Relaxed structures: W3GaC2

Hydrostatic pressure was applied to W3GaC2. The atoms and the lattice relaxed at each pressure.

W3GaC2 (P63/mmc), relaxed in AM05 (VASP):
{"group": "P6_3/mmc", "cell": {"a": 3.04, "c": 18.177}, "sites": [["C", "4f", "1/3", "2/3", 0.5704], ["Ga", "2b", 0, 0, 0.25], ["W", "2a", 0, 0, 0], ["W", "4f", "1/3", "2/3", 0.1332]]}

W3GaC2 (P63/mmc), relaxed in OFR2 (VASP):
{"group": "P6_3/mmc", "cell": {"a": 3.061, "c": 18.19}, "sites": [["C", "4f", "1/3", "2/3", 0.5709], ["Ga", "2b", 0, 0, 0.25], ["W", "2a", 0, 0, 0], ["W", "4f", "1/3", "2/3", 0.1342]]}

W3GaC2 (P63/mmc), at 4 GPa, relaxed in r2SCAN (VASP):
{"group": "P6_3/mmc", "cell": {"a": 3.051, "c": 18.176}, "sites": [["C", "4f", "1/3", "2/3", 0.5708], ["Ga", "2b", 0, 0, 0.25], ["W", "2a", 0, 0, 0], ["W", "4f", "1/3", "2/3", 0.134]]}

W3GaC2 (P63/mmc), at 4 GPa, relaxed in PBEsol (Quantum ESPRESSO):
{"group": "P6_3/mmc", "cell": {"a": 3.035, "c": 18.094}, "sites": [["C", "4f", "1/3", "2/3", 0.5707], ["Ga", "2b", 0, 0, 0.25], ["W", "2a", 0, 0, 0], ["W", "4f", "1/3", "2/3", 0.1339]]}

W3GaC2 (P63/mmc), at 4 GPa, relaxed in AM05 (VASP):
{"group": "P6_3/mmc", "cell": {"a": 3.026, "c": 18.083}, "sites": [["C", "4f", "1/3", "2/3", 0.5706], ["Ga", "2b", 0, 0, 0.25], ["W", "2a", 0, 0, 0], ["W", "4f", "1/3", "2/3", 0.1338]]}

W3GaC2 (P63/mmc), at 4 GPa, relaxed in OFR2 (VASP):
{"group": "P6_3/mmc", "cell": {"a": 3.046, "c": 18.096}, "sites": [["C", "4f", "1/3", "2/3", 0.5711], ["Ga", "2b", 0, 0, 0.25], ["W", "2a", 0, 0, 0], ["W", "4f", "1/3", "2/3", 0.1347]]}

W3GaC2 (P63/mmc), at 8 GPa, relaxed in r2SCAN (VASP):
{"group": "P6_3/mmc", "cell": {"a": 3.038, "c": 18.087}, "sites": [["C", "4f", "1/3", "2/3", 0.571], ["Ga", "2b", 0, 0, 0.25], ["W", "2a", 0, 0, 0], ["W", "4f", "1/3", "2/3", 0.1345]]}

W3GaC2 (P63/mmc), at 8 GPa, relaxed in PBEsol (Quantum ESPRESSO):
{"group": "P6_3/mmc", "cell": {"a": 3.021, "c": 18.007}, "sites": [["C", "4f", "1/3", "2/3", 0.5709], ["Ga", "2b", 0, 0, 0.25], ["W", "2a", 0, 0, 0], ["W", "4f", "1/3", "2/3", 0.1345]]}

W3GaC2 (P63/mmc), at 8 GPa, relaxed in AM05 (VASP):
{"group": "P6_3/mmc", "cell": {"a": 3.014, "c": 17.997}, "sites": [["C", "4f", "1/3", "2/3", 0.5708], ["Ga", "2b", 0, 0, 0.25], ["W", "2a", 0, 0, 0], ["W", "4f", "1/3", "2/3", 0.1344]]}

W3GaC2 (P63/mmc), at 8 GPa, relaxed in OFR2 (VASP):
{"group": "P6_3/mmc", "cell": {"a": 3.033, "c": 18.01}, "sites": [["C", "4f", "1/3", "2/3", 0.5713], ["Ga", "2b", 0, 0, 0.25], ["W", "2a", 0, 0, 0], ["W", "4f", "1/3", "2/3", 0.1353]]}

W3GaC2 (P63/mmc), at 12 GPa, relaxed in r2SCAN (VASP):
{"group": "P6_3/mmc", "cell": {"a": 3.025, "c": 18.005}, "sites": [["C", "4f", "1/3", "2/3", 0.5711], ["Ga", "2b", 0, 0, 0.25], ["W", "2a", 0, 0, 0], ["W", "4f", "1/3", "2/3", 0.135]]}

W3GaC2 (P63/mmc), at 12 GPa, relaxed in PBEsol (Quantum ESPRESSO):
{"group": "P6_3/mmc", "cell": {"a": 3.009, "c": 17.928}, "sites": [["C", "4f", "1/3", "2/3", 0.5711], ["Ga", "2b", 0, 0, 0.25], ["W", "2a", 0, 0, 0], ["W", "4f", "1/3", "2/3", 0.1349]]}

W3GaC2 (P63/mmc), at 12 GPa, relaxed in AM05 (VASP):
{"group": "P6_3/mmc", "cell": {"a": 3.002, "c": 17.918}, "sites": [["C", "4f", "1/3", "2/3", 0.571], ["Ga", "2b", 0, 0, 0.25], ["W", "2a", 0, 0, 0], ["W", "4f", "1/3", "2/3", 0.1349]]}

W3GaC2 (P63/mmc), at 12 GPa, relaxed in OFR2 (VASP):
{"group": "P6_3/mmc", "cell": {"a": 3.02, "c": 17.932}, "sites": [["C", "4f", "1/3", "2/3", 0.5714], ["Ga", "2b", 0, 0, 0.25], ["W", "2a", 0, 0, 0], ["W", "4f", "1/3", "2/3", 0.1357]]}

W3GaC2 (P63/mmc), at 16 GPa, relaxed in r2SCAN (VASP):
{"group": "P6_3/mmc", "cell": {"a": 3.013, "c": 17.931}, "sites": [["C", "4f", "1/3", "2/3", 0.5713], ["Ga", "2b", 0, 0, 0.25], ["W", "2a", 0, 0, 0], ["W", "4f", "1/3", "2/3", 0.1354]]}

W3GaC2 (P63/mmc), at 16 GPa, relaxed in PBEsol (Quantum ESPRESSO):
{"group": "P6_3/mmc", "cell": {"a": 2.997, "c": 17.855}, "sites": [["C", "4f", "1/3", "2/3", 0.5712], ["Ga", "2b", 0, 0, 0.25], ["W", "2a", 0, 0, 0], ["W", "4f", "1/3", "2/3", 0.1354]]}

W3GaC2 (P63/mmc), at 16 GPa, relaxed in AM05 (VASP):
{"group": "P6_3/mmc", "cell": {"a": 2.99, "c": 17.846}, "sites": [["C", "4f", "1/3", "2/3", 0.5711], ["Ga", "2b", 0, 0, 0.25], ["W", "2a", 0, 0, 0], ["W", "4f", "1/3", "2/3", 0.1353]]}

W3GaC2 (P63/mmc), at 16 GPa, relaxed in OFR2 (VASP):
{"group": "P6_3/mmc", "cell": {"a": 3.008, "c": 17.861}, "sites": [["C", "4f", "1/3", "2/3", 0.5715], ["Ga", "2b", 0, 0, 0.25], ["W", "2a", 0, 0, 0], ["W", "4f", "1/3", "2/3", 0.1361]]}
